Relaxed point defects in Be7Te5H4 (P1)

Each is one defect in a periodic cell, named by the atoms that it adds and removes. Nearby atoms may have rearranged, and its site needn't be the most stable one. Unless it was free, the lattice is the bulk crystal's, which may come from another functional.

Sb in place of one Te atom (Be49H28SbTe34, charge +1, atomic moments summing to 1.2 μB), relaxed in r2SCAN+rVV10:
112
Lattice="-9.9752 -3.4685 0.0019 -7.9784 6.9366 0.0018 -4.0133 0.2127 -19.6206" pbc="T T T"
Te -13.995 -0.951 -18.855
Te -10.009 -0.948 -18.86
Te -19.978 2.521 -18.854
Te -15.99 2.517 -18.857
Te -12.003 2.519 -18.862
Te -8.012 2.519 -18.85
Te -13.998 5.992 -18.86
Be -14.015 -0.958 -16.421
Be -10.023 -0.962 -16.425
Be -20 2.508 -16.418
Be -16.008 2.509 -16.424
Be -12.016 2.51 -16.429
Be -8.032 2.507 -16.415
Be -14.014 5.976 -16.426
Te -12.021 -2.112 -15.607
Te -10.036 1.35 -15.598
Te -17.998 1.352 -15.598
Te -14.013 1.358 -15.611
Te -6.037 1.355 -15.609
Te -16.007 4.823 -15.612
Te -12.02 4.823 -15.612
Be -12.028 -2.125 -13.173
Be -6.036 1.342 -13.177
Be -18.009 1.356 -13.168
Be -14.014 1.356 -13.18
Be -10.023 1.351 -13.167
Be -16.007 4.817 -13.183
Be -12.022 4.811 -13.185
Te -8.039 0.191 -12.359
Te -4.044 0.18 -12.369
Te -18.001 3.663 -12.357
Te -14.015 3.661 -12.365
Te -10.022 3.66 -12.357
Te -15.992 0.18 -12.341
Te -12.044 0.181 -12.335
Be -16.056 0.247 -9.908
Be -8.032 0.2 -9.933
Be -4.07 0.178 -9.925
Be -11.996 0.259 -9.888
Be -18.025 3.68 -9.931
Be -14.022 3.665 -9.937
Be -10.02 3.684 -9.933
Sb -14.012 -1.004 -9.184
Te -10.035 -0.961 -9.094
Te -6.058 -0.983 -9.108
Te -16.012 2.524 -9.095
Te -12.009 2.539 -9.096
Te -8.023 2.501 -9.099
Te -10.017 5.974 -9.103
Be -6.064 -0.959 -6.672
Be -10.043 -0.934 -6.656
Be -16.056 2.532 -6.656
Be -12.031 2.539 -6.658
Be -8.064 2.532 -6.661
Be -10.06 5.985 -6.666
Be -14.027 -0.902 -6.605
Te -12.047 -2.097 -5.882
Te -14.043 1.398 -5.868
Te -6.059 1.37 -5.904
Te -8.064 -2.095 -5.847
Te -10.052 1.372 -5.846
Te -12.051 4.843 -5.845
Te -8.068 4.838 -5.849
H -10.575 -3.262 -3.579
H -12.569 0.209 -3.574
H -8.581 0.199 -3.57
H -4.585 0.205 -3.588
H -14.563 3.67 -3.564
H -10.573 3.67 -3.562
H -6.585 3.668 -3.573
Be -11.505 -2.191 -3.476
Be -7.518 -2.196 -3.467
Be -13.499 1.28 -3.471
Be -9.511 1.271 -3.465
Be -5.512 1.279 -3.494
Be -11.506 4.74 -3.464
Be -7.519 4.738 -3.469
H -10.754 -1.063 -3.042
H -6.763 -1.071 -3.023
H -16.741 2.398 -3.029
H -12.746 2.404 -3.026
H -8.759 2.396 -3.02
H -4.763 2.405 -3.05
H -10.754 5.867 -3.02
Be -11.51 0.076 -2.625
Be -7.516 0.076 -2.63
Be -3.529 0.077 -2.632
H -14.577 1.157 -2.55
H -6.597 1.161 -2.579
H -2.608 1.158 -2.559
Be -17.493 3.542 -2.625
Be -13.502 3.545 -2.618
Be -9.512 3.541 -2.617
Be -5.52 3.543 -2.631
H -8.59 -2.317 -2.538
H -10.584 1.15 -2.536
H -12.578 4.623 -2.533
H -8.586 4.616 -2.534
H -12.192 -0.058 -1.395
H -8.196 -0.034 -1.398
H -4.216 -0.021 -1.401
H -14.187 3.417 -1.391
H -10.198 3.418 -1.391
H -6.191 3.411 -1.395
H -8.199 6.889 -1.397
Be -11.968 -0.011 -0.003
Be -7.978 -0.008 -0.008
Be -3.991 -0.006 -0.009
Be -13.96 3.459 -0.003
Be -9.973 3.462 -0.003
Be -5.98 3.459 -0.003
Be -7.977 6.926 -0.006

Sb in place of one Te atom (Be98H56SbTe69, charge -1), relaxed in r2SCAN+rVV10:
224
Lattice="-0.0024 -13.8735 -0.0004 -13.9638 3.4681 0.0029 -6.0088 -3.2557 -19.6203" pbc="T T T"
Te -14.002 -14.821 -18.851
Te -10.014 -14.818 -18.859
Te -6.021 -14.822 -18.854
Te -15.993 -11.352 -18.855
Te -12.006 -11.351 -18.853
Te -8.016 -11.353 -18.854
Te -17.987 -7.885 -18.852
Te -13.999 -7.883 -18.851
Te -10.008 -7.883 -18.85
Te -6.019 -7.888 -18.857
Te -12.003 -4.415 -18.853
Te -8.014 -4.415 -18.853
Te -17.987 -0.946 -18.852
Te -15.994 -4.414 -18.85
Be -10.021 -14.827 -16.414
Be -6.042 -14.835 -16.404
Be -16.025 -11.358 -16.41
Be -12.024 -11.356 -16.406
Be -8.031 -11.352 -16.407
Be -18.013 -7.883 -16.405
Be -14.021 -7.886 -16.406
Be -10.028 -7.878 -16.405
Be -6.038 -7.876 -16.412
Be -16.012 -4.413 -16.404
Be -12.021 -4.417 -16.406
Be -8.022 -4.408 -16.403
Be -14.019 -0.954 -16.403
Be -18.02 -0.942 -16.402
Te -18.003 -12.509 -15.602
Te -14.019 -12.516 -15.603
Te -10.026 -12.512 -15.601
Te -6.039 -12.517 -15.601
Te -16.015 -9.042 -15.599
Te -12.021 -9.043 -15.598
Te -8.035 -9.043 -15.601
Te -18.003 -5.575 -15.597
Te -14.016 -5.578 -15.597
Te -10.024 -5.571 -15.599
Te -6.038 -5.584 -15.606
Te -16.015 -2.107 -15.599
Te -12.019 -2.11 -15.598
Te -8.039 -2.103 -15.601
Be -14.02 -12.527 -13.15
Be -12.025 -9.041 -13.151
Be -14.02 -5.573 -13.15
Be -4.091 -16.005 -13.141
Be -10.018 -12.513 -13.148
Be -6.038 -12.518 -13.15
Be -16.02 -9.045 -13.148
Be -8.037 -9.036 -13.149
Be -4.041 -9.033 -13.15
Be -10.018 -5.572 -13.148
Be -6.041 -5.522 -13.142
Be -16.022 -2.103 -13.147
Be -12.019 -2.119 -13.147
Be -7.985 -2.135 -13.138
Te -8.034 -13.668 -12.355
Te -4.037 -13.667 -12.357
Te -14.016 -10.208 -12.35
Te -16.011 -6.736 -12.35
Te -8.031 -6.742 -12.352
Te -4.046 -6.737 -12.357
Te -10.03 -3.266 -12.352
Sb -6.034 -3.268 -12.351
Te -16.008 0.205 -12.354
Te -12.017 -13.675 -12.349
Te -10.031 -10.202 -12.349
Te -6.036 -10.204 -12.35
Te -12.023 -6.732 -12.348
Te -14.021 -3.267 -12.348
Be -6.037 -3.267 -9.965
Be -8.022 -13.674 -9.919
Be -4.056 -13.673 -9.922
Be -14.022 -10.206 -9.91
Be -10.029 -10.202 -9.909
Be -6.039 -10.198 -9.911
Be -16.015 -6.73 -9.909
Be -12.025 -6.735 -9.909
Be -8.035 -6.722 -9.917
Be -4.044 -6.722 -9.922
Be -14.016 -3.268 -9.909
Be -10.019 -3.274 -9.918
Be -16.02 0.198 -9.918
Be -12.017 0.194 -9.91
Te -16.015 -11.36 -9.101
Te -12.023 -11.367 -9.102
Te -8.033 -11.361 -9.101
Te -4.043 -11.361 -9.102
Te -14.019 -7.896 -9.1
Te -10.028 -7.893 -9.102
Te -6.038 -7.89 -9.102
Te -16.013 -4.421 -9.1
Te -12.02 -4.428 -9.102
Te -8.032 -4.424 -9.094
Te -4.04 -4.425 -9.097
Te -14.016 -0.958 -9.102
Te -10.02 -0.96 -9.103
Te -6.035 -0.958 -9.094
Be -2.086 -14.821 -6.669
Be -12.058 -11.353 -6.665
Be -8.066 -11.349 -6.665
Be -4.079 -11.35 -6.666
Be -14.052 -7.886 -6.663
Be -10.063 -7.881 -6.665
Be -6.072 -7.882 -6.668
Be -2.081 -7.881 -6.666
Be -12.059 -4.416 -6.665
Be -8.073 -4.421 -6.672
Be -4.072 -4.418 -6.675
Be -14.05 -0.949 -6.665
Be -10.058 -0.946 -6.667
Be -6.071 -0.94 -6.673
Te -10.062 -12.512 -5.851
Te -2.083 -12.514 -5.85
Te -8.067 -9.043 -5.851
Te -4.075 -9.044 -5.851
Te -8.065 -2.11 -5.85
Te -4.074 -2.109 -5.85
Te -14.049 1.359 -5.851
Te -6.072 -12.511 -5.845
Te -12.055 -9.048 -5.85
Te -14.051 -5.58 -5.849
Te -10.067 -5.578 -5.844
Te -6.07 -5.58 -5.849
Te -2.079 -5.578 -5.846
Te -12.052 -2.109 -5.85
H -14.558 -10.201 -3.562
H -10.569 -10.201 -3.565
H -6.578 -10.199 -3.567
H -2.589 -10.2 -3.566
H -12.563 -6.733 -3.564
H -8.574 -6.732 -3.564
H -4.582 -6.732 -3.564
H -14.555 -3.266 -3.56
H -10.568 -3.265 -3.562
H -6.578 -3.264 -3.563
H -2.587 -3.264 -3.565
H -12.562 0.204 -3.564
H -8.572 0.204 -3.562
H -4.582 0.207 -3.563
Be -5.522 -12.599 -3.473
Be -1.532 -12.602 -3.476
Be -11.507 -9.133 -3.474
Be -7.516 -9.131 -3.477
Be -3.526 -9.132 -3.476
Be -13.5 -5.666 -3.475
Be -9.514 -5.666 -3.472
Be -5.52 -5.664 -3.477
Be -1.528 -5.666 -3.475
Be -11.505 -2.197 -3.475
Be -7.516 -2.196 -3.477
Be -3.525 -2.196 -3.478
Be -13.5 1.272 -3.475
Be -9.509 1.272 -3.476
H -8.759 -11.478 -3.018
H -4.769 -11.477 -3.011
H -14.743 -8.01 -3.016
H -10.754 -8.01 -3.016
H -6.764 -8.009 -3.017
H -2.773 -8.01 -3.017
H -12.746 -4.544 -3.017
H -8.759 -4.543 -3.014
H -4.768 -4.542 -3.015
H -14.74 -1.075 -3.011
H -10.752 -1.074 -3.016
H -6.763 -1.074 -3.014
H -2.772 -1.074 -3.016
H -12.747 2.395 -3.016
Be -13.499 -10.331 -2.618
Be -9.509 -10.33 -2.622
Be -5.521 -10.328 -2.621
Be -1.53 -10.33 -2.622
Be -11.505 -6.863 -2.619
Be -7.513 -6.86 -2.623
Be -3.523 -6.861 -2.622
Be -13.496 -3.396 -2.618
Be -9.508 -3.393 -2.62
Be -5.518 -3.393 -2.621
Be -1.529 -3.394 -2.621
Be -11.503 0.075 -2.621
Be -7.512 0.075 -2.619
Be -3.523 0.075 -2.621
H -6.585 -12.727 -2.528
H -2.595 -12.727 -2.533
H -12.569 -9.259 -2.531
H -8.58 -9.258 -2.534
H -4.59 -9.258 -2.533
H -14.563 -5.791 -2.531
H -10.573 -5.793 -2.524
H -6.582 -5.791 -2.532
H -2.591 -5.792 -2.531
H -12.567 -2.324 -2.53
H -8.577 -2.323 -2.53
H -4.587 -2.323 -2.532
H -14.562 1.146 -2.531
H -10.573 1.147 -2.533
H -10.196 -10.451 -1.394
H -14.185 -10.45 -1.39
H -6.214 -10.443 -1.395
H -2.216 -10.448 -1.394
H -12.194 -6.981 -1.391
H -8.199 -6.977 -1.394
H -4.209 -6.981 -1.392
H -14.183 -3.522 -1.391
H -10.194 -3.512 -1.39
H -6.203 -3.512 -1.391
H -2.216 -3.513 -1.393
H -12.187 -0.046 -1.391
H -8.2 -0.045 -1.389
H -4.21 -0.045 -1.393
Be -9.981 -10.404 -0.003
Be -5.991 -10.404 -0.006
Be -1.998 -10.406 -0.004
Be -11.975 -6.938 -0.002
Be -7.985 -6.935 -0.005
Be -3.993 -6.935 -0.003
Be -0.003 -6.937 -0.004
Be -9.977 -3.466 0
Be -5.986 -3.467 -0.001
Be -1.995 -3.465 -0.004
Be -11.973 0.003 -0.001
Be -7.982 0.001 0
Be -3.99 0.002 -0.004
Be -0.003 0.001 -0.003

Sb in place of one Te atom (Be98H56SbTe69, atomic moments summing to 0.6 μB), relaxed in r2SCAN+rVV10:
224
Lattice="-0.0024 -13.8735 -0.0004 -13.9638 3.4681 0.0029 -6.0088 -3.2557 -19.6203" pbc="T T T"
Te -14.003 -14.825 -18.853
Te -10.018 -14.817 -18.867
Te -6.023 -14.821 -18.869
Te -15.998 -11.358 -18.858
Te -12.011 -11.352 -18.851
Te -8.02 -11.353 -18.855
Te -17.99 -7.888 -18.858
Te -14.003 -7.888 -18.852
Te -6.02 -7.894 -18.866
Te -15.993 -4.419 -18.852
Te -12.002 -4.418 -18.852
Te -8.016 -4.419 -18.857
Te -17.988 -0.953 -18.861
Te -10.012 -7.884 -18.849
Be -10.03 -14.824 -16.428
Be -6.057 -14.821 -16.431
Be -16.024 -11.361 -16.421
Be -12.031 -11.356 -16.412
Be -8.041 -11.354 -16.416
Be -18.012 -7.891 -16.418
Be -14.024 -7.891 -16.413
Be -10.026 -7.887 -16.408
Be -6.036 -7.891 -16.429
Be -16.014 -4.428 -16.412
Be -12.016 -4.424 -16.411
Be -8.024 -4.417 -16.414
Be -18.01 -0.969 -16.423
Be -14.018 -0.96 -16.412
Te -18.032 -12.528 -15.61
Te -14.033 -12.52 -15.603
Te -10.039 -12.513 -15.605
Te -6.045 -12.512 -15.609
Te -16.022 -9.056 -15.599
Te -12.03 -9.045 -15.601
Te -8.031 -9.045 -15.6
Te -18.009 -5.585 -15.601
Te -14.015 -5.582 -15.602
Te -10.021 -5.577 -15.598
Te -6.035 -5.592 -15.612
Te -16.011 -2.118 -15.6
Te -12.019 -2.112 -15.602
Te -8.042 -2.102 -15.616
Be -18 -12.508 -13.194
Be -14.028 -12.517 -13.164
Be -10.037 -12.495 -13.163
Be -6.053 -12.506 -13.165
Be -16.02 -9.058 -13.161
Be -12.027 -9.04 -13.16
Be -8.027 -9.036 -13.158
Be -17.992 -5.591 -13.159
Be -14.006 -5.584 -13.161
Be -10.002 -5.57 -13.156
Be -5.975 -5.554 -13.172
Be -16.002 -2.121 -13.159
Be -12.004 -2.108 -13.161
Be -7.974 -2.072 -13.179
Te -8.055 -13.649 -12.355
Te -10.005 -3.263 -12.35
Te -12.036 -13.671 -12.347
Te -4.075 -13.692 -12.346
Te -14.031 -10.212 -12.346
Te -10.038 -10.19 -12.344
Te -6.036 -10.2 -12.35
Te -16.006 -6.753 -12.345
Te -4.023 -6.762 -12.349
Te -12.014 -6.734 -12.345
Te -8.01 -6.724 -12.345
Te -14.003 -3.277 -12.346
Sb -6.1 -3.301 -12.313
Te -16.042 0.188 -12.343
Be -8.033 -13.671 -9.91
Be -4.057 -13.68 -9.899
Be -14.023 -10.212 -9.902
Be -10.028 -10.203 -9.902
Be -6.037 -10.204 -9.905
Be -16.007 -6.743 -9.903
Be -12.014 -6.739 -9.903
Be -8.022 -6.73 -9.904
Be -4.035 -6.737 -9.904
Be -14.011 -3.271 -9.905
Be -10.009 -3.269 -9.91
Be -6.019 -3.26 -9.92
Be -16.028 0.193 -9.898
Be -12.024 0.196 -9.904
Te -16.019 -11.367 -9.096
Te -12.024 -11.366 -9.099
Te -8.032 -11.36 -9.096
Te -4.042 -11.364 -9.1
Te -14.013 -7.9 -9.097
Te -10.018 -7.894 -9.094
Te -6.031 -7.895 -9.096
Te -16.005 -4.432 -9.096
Te -12.012 -4.427 -9.105
Te -8.022 -4.426 -9.087
Te -4.044 -4.435 -9.076
Te -14.021 -0.958 -9.1
Te -10.026 -0.958 -9.099
Te -6.044 -0.953 -9.08
Be -2.09 -14.825 -6.657
Be -12.059 -11.356 -6.657
Be -8.067 -11.352 -6.654
Be -4.078 -11.355 -6.657
Be -14.049 -7.889 -6.655
Be -10.059 -7.883 -6.653
Be -6.069 -7.881 -6.655
Be -2.077 -7.885 -6.657
Be -12.052 -4.417 -6.661
Be -8.067 -4.418 -6.651
Be -14.053 -0.952 -6.657
Be -10.058 -0.95 -6.656
Be -4.072 -4.422 -6.647
Be -6.073 -0.939 -6.649
Te -10.062 -12.514 -5.847
Te -6.072 -12.509 -5.836
Te -2.082 -12.517 -5.848
Te -12.053 -9.049 -5.846
Te -8.064 -9.044 -5.846
Te -4.073 -9.046 -5.85
Te -14.046 -5.58 -5.849
Te -10.062 -5.578 -5.839
Te -6.071 -5.577 -5.837
Te -2.078 -5.581 -5.838
Te -12.054 -2.111 -5.848
Te -8.064 -2.11 -5.839
Te -4.08 -2.111 -5.839
Te -14.052 1.357 -5.848
H -14.551 -10.202 -3.566
H -10.561 -10.204 -3.565
H -6.569 -10.2 -3.568
H -2.581 -10.202 -3.571
H -12.553 -6.735 -3.568
H -8.565 -6.732 -3.564
H -4.574 -6.734 -3.563
H -14.547 -3.27 -3.562
H -10.559 -3.265 -3.566
H -6.571 -3.265 -3.562
H -2.579 -3.266 -3.566
H -12.555 0.201 -3.567
H -8.563 0.203 -3.564
H -4.574 0.206 -3.564
Be -5.516 -12.602 -3.464
Be -1.525 -12.604 -3.473
Be -11.499 -9.137 -3.47
Be -7.509 -9.134 -3.472
Be -3.52 -9.136 -3.473
Be -13.492 -5.669 -3.474
Be -9.505 -5.667 -3.465
Be -5.514 -5.669 -3.465
Be -1.521 -5.671 -3.466
Be -11.499 -2.2 -3.472
Be -7.509 -2.198 -3.466
Be -3.518 -2.2 -3.469
Be -13.494 1.267 -3.472
Be -9.503 1.269 -3.471
H -8.75 -11.481 -3.018
H -4.763 -11.48 -3.004
H -14.736 -8.013 -3.012
H -10.746 -8.013 -3.017
H -6.756 -8.012 -3.013
H -2.767 -8.014 -3.013
H -12.737 -4.546 -3.019
H -8.752 -4.543 -3.011
H -4.761 -4.545 -3.011
H -14.734 -1.078 -3.007
H -10.745 -1.076 -3.018
H -6.756 -1.075 -3.009
H -2.766 -1.076 -3.014
H -12.74 2.391 -3.017
Be -13.494 -10.335 -2.621
Be -9.501 -10.333 -2.622
Be -5.515 -10.33 -2.618
Be -1.524 -10.332 -2.624
Be -11.497 -6.865 -2.622
Be -7.508 -6.864 -2.618
Be -3.518 -6.866 -2.616
Be -13.489 -3.4 -2.619
Be -9.503 -3.394 -2.619
Be -5.513 -3.396 -2.617
Be -1.523 -3.398 -2.619
Be -11.496 0.072 -2.623
Be -7.508 0.074 -2.616
Be -3.517 0.072 -2.619
H -6.578 -12.731 -2.52
H -2.587 -12.731 -2.527
H -12.562 -9.265 -2.526
H -8.572 -9.261 -2.528
H -4.582 -9.262 -2.527
H -14.555 -5.795 -2.529
H -10.565 -5.796 -2.52
H -6.575 -5.795 -2.519
H -2.584 -5.798 -2.521
H -12.559 -2.329 -2.524
H -8.571 -2.326 -2.521
H -4.581 -2.327 -2.524
H -14.554 1.14 -2.525
H -10.566 1.142 -2.527
H -14.188 -10.458 -1.395
H -10.191 -10.455 -1.395
H -6.218 -10.441 -1.396
H -2.222 -10.444 -1.4
H -12.191 -6.986 -1.397
H -8.203 -6.986 -1.392
H -4.214 -6.985 -1.39
H -14.184 -3.532 -1.395
H -10.196 -3.514 -1.392
H -6.205 -3.516 -1.389
H -2.22 -3.515 -1.393
H -12.186 -0.053 -1.395
H -8.201 -0.045 -1.389
H -4.21 -0.049 -1.392
Be -9.978 -10.412 -0.007
Be -5.995 -10.404 -0.009
Be -2.002 -10.405 -0.012
Be -11.974 -6.94 -0.01
Be -7.985 -6.938 -0.004
Be -3.996 -6.936 -0.002
Be -0.005 -6.944 -0.012
Be -9.978 -3.471 -0.004
Be -5.988 -3.471 -0.001
Be -1.998 -3.471 -0.005
Be -11.971 -0.007 -0.008
Be -7.981 -0.005 -0.002
Be -3.991 -0.002 -0.005
Be -0.004 -0.006 -0.01
